Relaxed point defects in Ag2GeTeO6 (R3)

Each is one defect in a periodic cell, named by the atoms that it adds and removes. Nearby atoms may have rearranged, and its site needn't be the most stable one. Unless it was free, the lattice is the bulk crystal's, which may come from another functional.

One O vacancy (Ag16Ge8O47Te8), relaxed in r2SCAN:
79
Lattice="5.115 8.8594 0 5.115 -8.8594 0 0 23.625 -11.3623" pbc="T T T"
Ag 9.747 23.769 -11.312
O 6.119 26.385 -10.326
O 6.564 23.421 -10.197
O 9.128 19.146 -10.094
O 1.159 20.898 -10.072
O 3.623 21.89 -10.074
O 8.782 21.921 -10.108
O 3.642 25.32 -10.143
O 6.547 14.7 -9.986
O 6.273 20.811 -10.02
O 6.059 17.396 -9.949
O 4.119 19.073 -9.88
Te 2.254 16.183 -9.36
Te 4.656 11.773 -9.054
Ge 4.736 26.538 -9.073
Te 7.274 16.177 -8.972
Te 4.67 20.69 -8.982
Ge 7.216 22.121 -8.973
Ge 2.094 22.09 -8.912
Ge 4.869 17.834 -8.573
O 0.722 16.46 -8.16
O 2.738 14.73 -8.055
O 5.315 10.285 -7.998
O 3.091 12.008 -7.94
O 5.643 13.005 -7.886
O 7.894 14.689 -7.914
O 3.286 17.368 -7.916
O 8.344 17.426 -7.929
O 3.087 20.856 -7.882
O 5.637 21.978 -7.92
O 5.836 16.496 -7.682
O 5.39 19.323 -7.725
Ag 4.902 6.09 -6.607
Ag 7.288 10.203 -6.615
Ag 4.599 14.712 -6.589
Ag 2.475 10.311 -6.47
Ag 7.47 7.378 -5.84
Ag 5.05 11.81 -5.73
Ag 10.157 11.867 -5.69
Ag 7.572 16.225 -5.7
O 4.085 4.716 -4.416
O 6.582 5.733 -4.389
O 4.445 7.383 -4.381
O 1.551 9.123 -4.401
O 6.642 9.12 -4.392
O 9.133 10.139 -4.41
O 1.888 11.79 -4.359
O 7.009 11.784 -4.401
O 4.082 13.535 -4.394
O 6.558 14.553 -4.408
O 4.426 16.207 -4.419
O 4.018 10.162 -4.348
Te 5.036 0.002 -3.385
Te 2.479 4.449 -3.368
Te 7.589 4.457 -3.34
Ge 5.032 5.935 -3.267
Te 5.046 8.89 -3.321
Ge 7.606 10.354 -3.275
Ge 5.033 14.777 -3.281
Ge 2.472 10.357 -3.225
O 5.632 -1.477 -2.268
O 3.082 2.97 -2.251
O 3.45 5.712 -2.256
O 3.461 0.223 -2.25
O 6.015 1.243 -2.245
O 8.181 2.978 -2.197
O 0.901 4.648 -2.234
O 6.01 4.687 -2.232
O 8.586 5.697 -2.232
O 5.624 7.402 -2.217
O 3.481 9.121 -2.172
O 6.036 10.145 -2.223
Ag 2.385 -1.528 -0.856
Ag 7.483 -1.524 -0.859
Ag 4.933 2.931 -0.925
Ag 4.932 -5.931 -0.797
Ag 7.258 -4.421 -0.07
Ag 4.663 0.038 -0.097
Ag 7.386 4.488 -0.007
